Relaxed structures from a DFT study of these cases:
- N on O's site with added F near the interface of amorphous Al2O3 on amorphous InGaZnO4
- N on O's site near the interface of amorphous Al2O3 on amorphous InGaZnO4

They can include metastable forms and reference structures, such as a clean host or a free molecule. Learned potentials proposed many of the starting structures, and made any amorphous part.

A periodic cell (Al52FGa20In20NO157Zn20, charge -1, net moment 1 μB), relaxed in r2SCAN:
271
Lattice="11 0 0 0 11 0 0 0 25.6374" pbc="T T T"
Ga 8.301 3.734 0.324
O 7.572 9.455 0.252
O 0.277 9.901 0.255
In 2.559 3.915 0.499
Zn 6.919 0.226 0.65
Zn 3.541 0.505 0.654
O 5.71 7.189 0.788
Ga 5.672 5.267 1.067
O 8.948 5.312 1.124
In 10.928 6.115 1.148
In 3.53 7.466 1.128
In 9.415 9.06 1.07
O 5.81 3.173 1.172
O 1.355 7.698 1.165
O 3.822 5.348 1.323
O 3.075 2.165 1.637
O 9.1 2.641 1.599
O 3.341 9.781 1.572
Zn 0.004 2.875 1.682
O 0.402 0.944 1.762
Zn 1.468 9.624 1.862
O 0.916 4.487 2.211
O 5.816 0.216 2.359
O 9.712 7.507 2.533
O 8.814 10.547 2.494
Ga 5.769 2.063 2.567
O 6.363 5.455 2.848
Zn 8.48 5.775 2.993
Ga 10.39 0.244 3.125
O 4.191 7.675 3.148
Ga 2.825 1.986 3.433
Zn 8.843 2.82 3.497
O 0.457 9.704 3.544
In 4.245 9.84 3.473
O 7.148 2.034 3.786
O 1.182 6.738 3.825
O 4.582 2.613 3.906
Zn 4.961 4.626 3.982
Ga 1.369 4.88 4.005
Ga 10.809 7.949 3.967
O 2.883 0.306 4.1
In 6.03 7.251 4.104
In 7.334 10.88 4.117
O 1.624 2.987 4.342
O 9.364 4.475 4.274
O 10.084 1.438 4.488
O 5.965 9.326 4.547
O 3.218 5.141 4.643
Zn 2.953 7.114 4.607
O 7.912 6.799 4.835
Zn 1.67 10.203 5.141
O 3.084 8.889 5.341
O 8.704 10.018 5.437
Ga 5.721 2.38 5.521
O 6.185 4.183 5.497
Zn 0.122 2.885 5.641
O 10.544 8.014 5.745
O 0.825 4.84 5.936
In 8.24 4.894 5.949
O 6.67 0.897 5.965
O 5.132 6.792 5.996
In 2.775 3.966 6.425
In 8.537 8.161 6.411
In 9.691 0.509 6.465
O 4.199 2.337 6.648
O 0.593 10.615 6.648
Zn 0.149 6.449 6.754
In 4.591 8.599 6.807
O 9.713 2.621 7.03
O 1.489 2.408 7.16
Zn 5.652 5.413 7.312
O 9.225 6.295 7.346
Zn 2.771 0.889 7.491
O 6.858 8.76 7.61
O 4.353 10.567 7.554
O 1.465 7.547 7.723
O 7.374 4.353 7.788
In 6.453 10.92 7.778
Ga 0.782 9.253 7.907
O 4.013 4.599 8.012
O 8.503 0.383 8.208
Ga 4.55 2.835 8.546
In 8.152 2.545 8.573
O 6.145 1.882 8.714
In 0.248 3.055 8.758
O 10.175 9.119 8.847
O 2.119 10.206 8.809
O 4.241 8.182 8.894
Zn 8.424 5.519 9.024
O 3.316 1.644 9.321
O 6.076 6.13 9.252
Zn 2.372 7.155 9.311
Ga 3.92 9.947 9.449
O 10.935 1.249 9.712
O 9.456 3.867 9.661
In 6.428 8.159 9.657
O 5.869 10.277 9.847
O 1.68 4.008 9.912
In 9.46 10.907 10.101
Zn 1.642 0.479 10.166
Ga 4.864 5.317 10.345
O 8.35 7.046 10.27
Ga 10.031 7.925 10.285
O 4.736 3.519 10.385
O 0.528 6.921 10.514
Zn 6.162 1.232 10.59
O 8.104 1.505 10.611
O 3.348 6.415 10.749
Ga 2.962 2.952 10.904
F 0.768 9.918 11.253
O 9.279 9.298 11.395
N 3.423 9.756 11.406
In 1.155 5.22 11.598
O 2.217 1.456 11.695
In 9.231 2.828 11.723
Zn 7.654 6.285 12.038
O 5.802 8.477 12.019
O 5.517 5.869 12.103
Ga 4.324 7.33 12.063
O 5.268 1.27 12.249
O 0.012 3.56 12.34
O 2.864 4.164 12.367
O 8.191 4.526 12.43
Zn 4.951 10.389 12.434
Ga 1.946 9.246 12.624
O 10.13 0.998 12.775
Ga 0.943 1.328 12.957
Ga 9.672 8.996 13.165
O 0.424 8.293 13.337
Zn 4.35 4.638 13.363
O 8.255 7.711 13.352
O 3.182 7.818 13.378
O 0.586 5.595 13.637
Ga 6.001 2.01 13.706
O 1.655 10.716 13.749
O 7.842 2.176 13.789
Ga 6.646 8.457 13.786
O 5.916 3.809 14.04
O 6.277 10.237 14.046
Al 0.103 3.971 14.133
Al 7.789 4.05 14.08
O 0.957 2.416 14.405
Al 0.609 7.029 14.578
O 9.526 9.945 14.711
In 9.393 1.082 14.804
O 9.46 3.806 14.88
O 7.465 5.576 15.045
O 4.1 5.726 15.14
Al 3.606 7.546 15.183
O 5.688 7.621 15.194
O 5.359 1.458 15.4
O 3.282 9.34 15.475
Al 1.913 10.463 15.455
O 1.988 6.821 15.609
O 10.234 7.266 15.641
Al 6.29 10.97 15.659
O 3.093 3.413 15.818
Al 5.791 5.726 15.766
O 0.709 4.271 16.044
Al 2.453 5.088 16.038
Al 8.652 6.523 16.021
Al 1.449 2.498 16.128
O 7.895 0.379 16.236
Al 9.867 8.989 16.218
O 2.259 0.925 16.331
O 0.572 9.674 16.345
Al 4.617 2.776 16.421
O 8.174 8.248 16.366
O 10.539 1.889 16.545
Al 9.804 3.596 16.698
O 5.708 4.16 16.754
O 5.648 9.789 16.771
Al 6.508 8.212 16.987
Al 3.994 9.374 17.098
O 8.949 5.194 17.19
O 4.023 7.629 17.24
O 8.054 2.888 17.252
O 6.639 6.389 17.362
Al 7.255 4.431 17.602
Al 7.914 1.229 17.782
O 2.528 5.286 17.811
O 4.298 1.98 17.946
O 2.848 10.209 18.006
O 1.571 2.598 18.058
Al 1.091 9.634 18.07
Al 2.674 1.056 18.205
Al 2.821 6.939 18.367
O 10.17 9.125 18.422
O 10.335 3.54 18.502
O 1.392 7.967 18.512
O 6.482 0.611 18.605
Al 10.882 1.804 18.64
Al 1.196 4.34 18.639
O 6.787 8.521 18.724
O 0.854 0.228 18.834
O 9.297 0.833 18.797
O 0.139 5.763 18.891
Al 9.465 5.081 19.203
Al 7.222 6.821 19.178
Al 10.73 7.461 19.232
O 7.48 4.801 19.326
O 8.972 6.877 19.32
Al 5.125 1.585 19.501
Al 6.342 10.059 19.648
Al 9.429 10.272 19.632
O 4.679 9.346 19.882
O 3.362 0.981 19.957
O 3.465 6.761 19.986
O 1.905 4.246 20.341
O 0.442 1.928 20.445
O 5.957 6.428 20.366
O 5.994 2.881 20.463
O 7.927 10.064 20.488
Al 0.944 0.199 20.72
Al 6.161 4.68 20.811
O 5.654 0.436 20.877
O 9.759 4.741 20.933
Al 4.888 7.823 20.861
O 2.068 9.776 20.867
Al 3.762 10.495 20.917
O 0.125 7.521 20.968
Al 2.943 5.503 21.085
O 10.408 10.36 21.061
Al 1.296 3.01 21.475
O 4.375 4.621 21.686
Al 6.604 1.702 21.829
Al 0.023 5.826 21.792
Al 1.681 8.178 21.793
O 6.212 8.587 21.865
O 3.56 8.154 22.099
O 1.769 6.254 22.167
Al 7.57 9.588 22.162
O 8.275 2.355 22.258
O 7.199 4.879 22.327
Al 8.893 4.21 22.404
O 0.979 0.467 22.528
O 2.681 2.464 22.516
O 0.377 3.94 22.633
O 3.886 10.928 22.741
Al 4.135 3.383 22.932
Al 10.595 10.227 22.869
O 7.006 0.107 23.041
O 9.067 9.079 23.008
O 5.619 2.437 23.135
O 9.765 5.961 23.079
Al 2.468 0.837 23.287
O 0.766 8.859 23.288
Al 4.143 7.886 23.707
Al 5.356 10.777 23.742
Al 6.588 5.758 23.75
O 5.02 6.411 23.787
Al 9.253 7.468 23.785
Al 8.685 1.697 23.875
O 9.996 0.525 24.196
O 9.306 3.539 24.231
Al 0.097 3.896 24.338
O 7.585 7.142 24.289
O 5.289 9.126 24.4
O 4.044 3.458 24.698
O 2.799 7.999 24.813
O 2.138 0.513 24.949
Al 5.703 2.627 25.023
Al 1.034 8.382 25.029
O 6.694 4.581 25.125
O 5.19 0.798 25.216
O 7.496 1.935 25.192
O 0.984 5.121 25.214
O 10.266 7.651 25.234
Al 6.526 8.194 25.267
O 0.592 2.559 25.372
Al 0.438 0.727 25.517

A periodic cell (Al52FGa20In20NO157Zn20), relaxed in r2SCAN:
271
Lattice="11 0 0 0 11 0 0 0 25.6374" pbc="T T T"
O 7.582 9.482 0.215
O 0.285 9.916 0.233
Ga 8.303 3.761 0.314
In 2.575 3.949 0.49
Zn 6.959 0.256 0.679
Zn 3.564 0.536 0.683
O 5.711 7.186 0.656
In 9.417 9.088 1.049
Ga 5.696 5.299 1.077
O 8.969 5.333 1.107
In 3.582 7.511 1.076
O 1.394 7.719 1.132
O 5.85 3.227 1.168
In 10.95 6.144 1.177
O 3.841 5.385 1.31
O 3.089 2.202 1.632
O 9.095 2.66 1.593
Zn 10.996 2.89 1.639
O 3.35 9.805 1.59
O 0.415 0.967 1.738
Zn 1.473 9.643 1.834
O 0.939 4.468 2.169
O 5.82 0.28 2.337
O 8.795 10.606 2.444
O 9.644 7.548 2.536
Ga 5.797 2.112 2.563
O 6.391 5.546 2.862
Zn 8.447 5.817 2.972
Ga 10.367 0.302 3.081
O 4.301 7.686 3.084
Ga 2.842 2.023 3.427
Zn 8.853 2.875 3.492
O 0.395 9.724 3.481
In 4.278 9.867 3.486
O 1.043 6.703 3.696
O 7.166 2.082 3.8
O 4.593 2.679 3.877
Zn 4.98 4.69 3.967
Ga 1.332 4.857 3.965
Ga 10.74 7.979 3.97
O 2.917 0.358 4.147
In 7.382 10.918 4.115
O 1.612 2.988 4.339
O 9.365 4.537 4.253
Zn 2.87 7.101 4.254
In 6.037 7.311 4.29
O 6.038 9.377 4.446
O 10.092 1.463 4.477
O 3.195 5.171 4.561
O 7.935 6.862 4.981
Zn 1.602 10.195 5.007
O 2.938 8.821 5.1
Ga 5.697 2.421 5.494
O 6.17 4.223 5.517
O 8.762 10.059 5.472
Zn 0.102 2.949 5.641
O 10.657 8.117 5.775
O 6.58 0.896 5.917
O 0.839 4.893 5.88
In 8.28 4.946 5.964
O 5.029 6.803 6.099
In 2.775 4.055 6.397
In 9.754 0.556 6.484
O 4.122 2.342 6.568
In 8.664 8.216 6.573
Zn 0.269 6.501 6.731
O 0.795 10.742 6.678
In 3.844 8.269 6.913
Zn 2.707 0.93 7.035
O 9.67 2.659 6.999
O 1.46 2.53 7.157
O 4.141 10.384 7.222
Zn 5.639 5.386 7.348
O 9.393 6.265 7.374
O 1.724 7.63 7.573
In 6.364 10.778 7.609
O 7.005 8.749 7.718
O 7.393 4.419 7.791
Ga 0.757 9.245 7.807
O 8.408 0.406 8.125
O 3.993 4.504 8.05
In 8.039 2.539 8.518
Ga 4.386 2.683 8.547
O 10.062 9.015 8.571
O 6.041 1.85 8.657
In 0.191 3.072 8.767
O 3.283 1.154 9.023
Zn 8.501 5.506 9.016
O 4.157 8.333 9.025
Ga 3.871 10.233 9.115
O 5.899 6.111 9.244
O 1.881 9.748 9.219
O 10.881 1.116 9.435
O 9.388 3.802 9.645
Zn 2.231 7.612 9.554
In 6.294 8.144 9.61
O 5.76 10.332 9.692
Zn 1.588 0.529 9.99
O 1.623 3.965 9.963
In 9.326 10.921 9.979
Ga 9.958 7.903 10.105
Ga 4.631 5.245 10.248
O 8.295 7.063 10.202
O 4.46 3.379 10.374
O 0.469 6.952 10.375
Zn 6.092 1.144 10.55
O 8.039 1.491 10.584
O 3.186 6.4 10.733
F 3.376 10.458 11.048
Ga 2.78 3.051 11.155
O 9.745 9.363 11.288
O 2.001 1.478 11.603
In 1.154 5.358 11.593
In 9.156 2.846 11.721
Zn 7.492 6.272 11.927
O 5.41 5.814 11.965
Ga 4.305 7.4 11.954
O 6.019 8.354 12.002
N 3.514 9.292 12.062
O 10.914 3.702 12.249
O 5.303 1.109 12.283
O 8.09 4.533 12.397
O 2.781 4.25 12.525
Zn 5.133 10.235 12.674
O 10.085 1.065 12.755
Ga 0.901 1.284 13.031
Ga 9.793 8.935 13.094
O 8.386 7.673 13.251
Zn 4.336 4.824 13.412
Ga 2.211 9.13 13.41
O 3.336 7.409 13.5
O 0.53 8.266 13.454
O 0.573 5.624 13.649
Ga 5.959 2.018 13.696
O 7.803 2.191 13.796
Ga 6.782 8.341 13.831
O 1.492 10.789 13.946
O 5.862 3.815 14.033
Al 0.043 4.004 14.033
Al 7.751 4.068 14.063
O 6.401 10.117 14.159
O 0.982 2.534 14.333
O 9.49 9.925 14.592
Al 0.625 6.97 14.687
In 9.326 1.056 14.792
O 9.441 3.845 14.851
O 7.453 5.583 15.046
O 3.071 9.233 15.153
O 4.126 5.691 15.326
Al 3.662 7.515 15.329
O 5.734 7.592 15.252
O 5.352 1.418 15.389
O 1.992 6.777 15.729
O 10.213 7.242 15.675
Al 1.928 10.465 15.686
Al 6.244 10.918 15.728
O 3.085 3.399 15.83
Al 5.817 5.679 15.839
Al 1.407 2.535 16.082
O 0.682 4.278 16.12
Al 2.468 5.051 16.084
Al 8.642 6.486 16.059
Al 9.815 8.989 16.077
O 7.883 0.293 16.269
O 2.256 1.02 16.328
O 8.163 8.244 16.343
Al 4.607 2.743 16.41
O 0.446 9.697 16.398
O 10.538 1.883 16.464
Al 9.828 3.584 16.668
O 5.744 4.093 16.784
O 5.532 9.747 16.818
Al 6.499 8.204 16.955
O 8.077 2.812 17.244
O 8.925 5.147 17.206
O 3.969 7.668 17.301
O 6.645 6.378 17.386
Al 7.279 4.323 17.635
O 2.722 10.176 17.715
Al 7.92 1.165 17.804
O 4.303 1.933 17.935
O 2.54 5.221 17.857
Al 4.18 9.319 17.858
O 1.543 2.59 18.08
Al 0.978 9.596 18.105
Al 2.637 1.069 18.163
Al 2.738 6.884 18.342
O 10.318 3.518 18.505
O 6.494 0.538 18.65
Al 1.16 4.321 18.627
O 1.375 7.956 18.563
O 10.182 9.103 18.58
Al 10.895 1.806 18.674
O 6.753 8.497 18.728
O 9.333 0.835 18.794
O 0.869 0.219 18.853
O 0.121 5.757 18.885
Al 9.464 5.049 19.219
Al 7.209 6.783 19.163
O 7.471 4.74 19.346
O 8.946 6.835 19.343
Al 10.696 7.443 19.281
Al 5.124 1.516 19.479
O 4.555 9.351 19.639
Al 9.483 10.313 19.677
Al 6.386 9.97 19.798
O 3.341 0.899 19.903
O 3.462 6.752 19.954
O 1.878 4.26 20.343
O 5.951 6.39 20.36
O 0.449 1.928 20.472
O 5.996 2.803 20.46
O 7.993 10.182 20.524
Al 0.976 0.21 20.739
Al 4.849 7.769 20.75
Al 6.158 4.624 20.793
O 5.572 0.353 20.883
O 9.782 4.71 20.948
O 2.067 9.765 20.856
O 0.114 7.48 21.008
Al 3.76 10.477 20.957
Al 2.955 5.483 21.062
O 10.447 10.38 21.105
Al 1.31 3.018 21.482
O 6.206 8.78 21.468
O 4.382 4.575 21.633
Al 6.604 1.658 21.825
Al 0.067 5.787 21.821
Al 1.668 8.179 21.779
O 3.62 8.257 22.013
Al 7.593 9.617 22.149
O 1.837 6.29 22.166
O 8.272 2.343 22.255
O 7.194 4.858 22.305
Al 8.877 4.199 22.393
O 2.699 2.463 22.503
O 1.008 0.471 22.553
O 0.454 3.994 22.646
O 3.873 10.939 22.767
Al 4.15 3.376 22.918
Al 10.613 10.246 22.889
O 6.988 0.104 23.014
O 9.063 9.082 23.003
O 5.617 2.405 23.128
O 9.79 5.944 23.093
Al 2.479 0.864 23.318
O 0.769 8.858 23.281
O 5.029 6.437 23.602
Al 4.151 7.908 23.638
Al 6.584 5.761 23.712
Al 9.283 7.465 23.769
Al 5.353 10.829 23.75
Al 8.713 1.731 23.878
O 10.003 0.537 24.197
O 9.321 3.549 24.206
O 7.584 7.167 24.195
Al 0.106 3.947 24.337
O 5.364 9.123 24.256
O 4.065 3.483 24.684
O 2.834 8.046 24.767
O 2.159 0.54 24.977
Al 5.719 2.648 25.021
Al 1.05 8.392 25.016
O 6.702 4.611 25.097
O 5.204 0.815 25.231
O 7.508 1.957 25.18
O 0.997 5.164 25.218
O 10.27 7.664 25.235
Al 6.564 8.223 25.205
O 0.597 2.584 25.341
Al 0.452 0.75 25.505

A periodic cell (Al52FGa20In20NO157Zn20), relaxed in r2SCAN:
271
Lattice="11 0 0 0 11 0 0 0 25.6374" pbc="T T T"
O 7.574 9.479 0.218
O 0.282 9.914 0.224
Ga 8.301 3.762 0.298
In 2.571 3.958 0.481
Zn 6.954 0.255 0.679
Zn 3.553 0.548 0.685
O 5.699 7.189 0.653
In 9.413 9.09 1.044
Ga 5.691 5.305 1.067
O 8.957 5.343 1.083
In 3.575 7.518 1.09
O 1.387 7.72 1.134
O 5.835 3.238 1.16
In 10.941 6.145 1.169
O 3.836 5.389 1.315
O 3.074 2.215 1.637
O 9.094 2.677 1.59
Zn -0.001 2.897 1.626
O 3.342 9.821 1.602
O 0.408 0.972 1.723
Zn 1.464 9.65 1.828
O 0.925 4.484 2.179
O 5.822 0.299 2.344
O 8.785 10.618 2.432
O 9.638 7.552 2.54
Ga 5.796 2.131 2.559
O 6.389 5.573 2.855
Zn 8.431 5.834 2.941
Ga 10.358 0.315 3.064
O 4.285 7.71 3.1
Ga 2.84 2.046 3.434
Zn 8.859 2.907 3.488
O 0.388 9.739 3.478
In 4.263 9.891 3.501
O 1.056 6.737 3.709
O 7.166 2.119 3.796
O 4.594 2.704 3.873
Zn 4.977 4.714 3.949
Ga 1.332 4.895 3.969
Ga 10.734 7.993 3.974
In 7.37 10.94 4.1
O 2.904 0.383 4.16
O 9.362 4.582 4.236
Zn 2.872 7.138 4.303
In 6.017 7.339 4.309
O 1.626 3.028 4.355
O 6.028 9.405 4.448
O 10.101 1.492 4.452
O 3.201 5.204 4.562
O 7.915 6.909 5.003
Zn 1.583 10.213 5.015
O 2.937 8.857 5.148
O 8.76 10.077 5.445
Ga 5.718 2.456 5.482
O 6.169 4.266 5.51
Zn 0.131 2.976 5.65
O 10.665 8.148 5.779
O 6.596 0.926 5.908
O 0.85 4.941 5.904
In 8.301 5.003 5.952
O 5.008 6.869 6.128
In 9.752 0.582 6.437
In 2.785 4.088 6.389
O 4.135 2.374 6.555
In 8.667 8.255 6.569
O 0.78 10.783 6.682
Zn 0.31 6.566 6.777
O 9.708 2.679 6.981
In 3.808 8.31 6.985
Zn 2.738 0.958 7.06
O 1.49 2.546 7.169
Zn 5.652 5.423 7.32
O 4.173 10.444 7.263
O 9.41 6.329 7.383
In 6.38 10.843 7.628
O 1.726 7.712 7.674
O 7.423 4.466 7.769
O 7.045 8.832 7.765
Ga 0.782 9.322 7.852
O 4.009 4.546 8.034
O 8.442 0.45 8.103
In 8.097 2.587 8.474
Ga 4.412 2.747 8.509
O 6.084 1.929 8.579
O 10.102 9.086 8.644
In 0.236 3.104 8.781
Zn 8.513 5.559 9.005
O 3.345 1.238 9.093
O 4.195 8.422 9.075
O 5.92 6.15 9.209
O 1.95 9.926 9.189
Ga 3.914 10.332 9.164
O 10.878 1.201 9.567
O 9.421 3.855 9.613
In 6.289 8.174 9.611
Zn 2.227 7.844 9.808
O 5.779 10.457 9.784
Zn 1.606 0.611 10.049
O 1.714 3.908 9.972
In 9.334 10.927 9.955
Ga 4.672 5.284 10.235
O 8.287 7.102 10.216
Ga 9.967 7.926 10.151
O 4.573 3.407 10.359
O 0.464 6.963 10.431
Zn 6.082 1.427 10.497
O 8.05 1.526 10.556
O 3.18 6.325 10.701
Ga 2.892 3.014 11.158
O 9.726 9.393 11.322
F 3.526 10.225 11.28
In 1.26 5.35 11.581
N 2.869 8.876 11.616
O 2.124 1.441 11.676
In 9.199 2.848 11.667
O 5.465 5.934 11.938
Zn 7.517 6.245 11.932
Ga 4.203 7.421 11.969
O 5.796 8.541 12.013
O 5.293 1.28 12.237
O 10.96 3.711 12.161
Zn 5.501 10.419 12.288
O 8.142 4.519 12.394
O 2.855 4.212 12.522
O 10.114 1.13 12.796
Ga 0.948 1.278 13.063
Ga 9.744 8.908 13.114
O 8.257 7.721 13.179
Zn 4.318 4.958 13.43
Ga 2.147 9.037 13.364
O 3.295 7.188 13.531
O 0.455 8.199 13.513
Ga 5.923 2.113 13.722
O 0.639 5.56 13.693
O 7.772 2.212 13.83
Ga 6.674 8.381 13.818
Al 0.022 3.961 13.917
O 1.507 10.739 13.91
O 5.87 3.919 14.033
Al 7.793 4.077 14.066
O 6.371 10.174 14.092
O 1.009 2.574 14.343
O 9.476 9.915 14.601
Al 0.599 6.904 14.742
In 9.3 1.05 14.799
O 9.492 3.835 14.842
O 7.492 5.578 15.05
O 3.062 9.168 15.058
O 5.71 7.575 15.226
Al 3.643 7.458 15.334
O 5.325 1.443 15.375
O 4.131 5.659 15.414
O 10.176 7.198 15.713
Al 1.944 10.418 15.655
Al 6.213 10.929 15.682
Al 5.844 5.613 15.817
O 1.972 6.742 15.792
O 3.072 3.374 15.862
Al 1.398 2.505 16.108
Al 2.483 5.024 16.141
Al 8.596 6.48 16.146
Al 9.809 8.965 16.083
O 7.848 0.277 16.25
O 2.249 0.981 16.304
O 8.146 8.258 16.346
O 10.539 1.853 16.437
Al 4.589 2.726 16.44
O 0.704 4.244 16.361
O 0.459 9.653 16.374
Al 9.856 3.557 16.68
O 5.761 4.051 16.799
O 5.513 9.748 16.776
Al 6.475 8.2 16.931
O 8.088 2.756 17.238
O 8.917 5.09 17.225
O 6.681 6.371 17.347
O 3.98 7.665 17.302
Al 7.292 4.249 17.651
O 2.723 10.138 17.679
Al 7.913 1.115 17.8
O 4.295 1.886 17.942
O 2.598 5.199 17.906
Al 4.196 9.31 17.863
O 1.539 2.519 18.106
Al 0.977 9.561 18.084
Al 2.628 1.02 18.16
Al 2.752 6.874 18.345
O 10.296 3.463 18.535
Al 1.133 4.297 18.525
O 10.175 9.067 18.549
O 1.376 7.931 18.565
O 6.487 0.503 18.658
Al 10.894 1.768 18.709
O 6.722 8.478 18.71
O 9.334 0.784 18.78
O 0.101 5.73 18.848
O 0.868 0.169 18.858
Al 7.195 6.765 19.144
Al 9.458 5.018 19.214
O 7.454 4.71 19.347
O 8.931 6.812 19.32
Al 10.692 7.409 19.261
Al 5.113 1.478 19.489
O 4.551 9.334 19.644
Al 9.484 10.266 19.669
Al 6.382 9.944 19.803
O 3.337 0.85 19.905
O 3.455 6.754 19.967
O 1.84 4.248 20.312
O 5.942 6.371 20.345
O 0.438 1.879 20.493
O 5.98 2.778 20.456
O 7.995 10.143 20.518
Al 0.975 0.166 20.744
Al 6.143 4.604 20.783
Al 4.845 7.746 20.757
O 5.575 0.328 20.895
O 9.766 4.7 20.947
O 2.061 9.727 20.857
Al 2.933 5.454 21.03
O 0.106 7.447 20.991
Al 3.752 10.433 20.972
O 10.443 10.336 21.101
Al 1.299 3.009 21.456
O 6.206 8.755 21.469
O 4.365 4.556 21.616
Al 6.595 1.643 21.822
Al 0.063 5.763 21.812
Al 1.661 8.146 21.771
O 3.623 8.261 22.018
O 8.259 2.331 22.249
O 1.836 6.27 22.155
Al 7.589 9.601 22.15
O 7.18 4.845 22.297
Al 8.861 4.184 22.386
O 2.684 2.446 22.487
O 1.006 0.422 22.561
O 0.451 3.979 22.634
O 3.869 10.929 22.773
Al 4.135 3.361 22.905
Al 10.606 10.216 22.888
O 6.991 0.093 23.02
O 9.057 9.067 23.009
O 5.604 2.391 23.125
O 9.793 5.928 23.098
Al 2.47 0.853 23.313
O 0.756 8.818 23.277
O 5.022 6.433 23.593
Al 4.147 7.906 23.642
Al 6.577 5.756 23.701
Al 9.283 7.449 23.77
Al 5.35 10.827 23.754
Al 8.7 1.715 23.871
O 9.994 0.527 24.192
O 9.312 3.538 24.196
O 7.579 7.158 24.193
Al 0.096 3.948 24.323
O 5.363 9.12 24.255
O 4.054 3.48 24.673
O 2.834 8.046 24.776
O 2.155 0.547 24.977
Al 5.71 2.649 25.014
Al 1.048 8.382 25.014
O 6.694 4.607 25.087
O 5.198 0.814 25.236
O 7.5 1.956 25.18
O 0.989 5.161 25.213
O 10.263 7.659 25.24
Al 6.562 8.219 25.202
O 0.587 2.586 25.331
Al 0.443 0.751 25.492
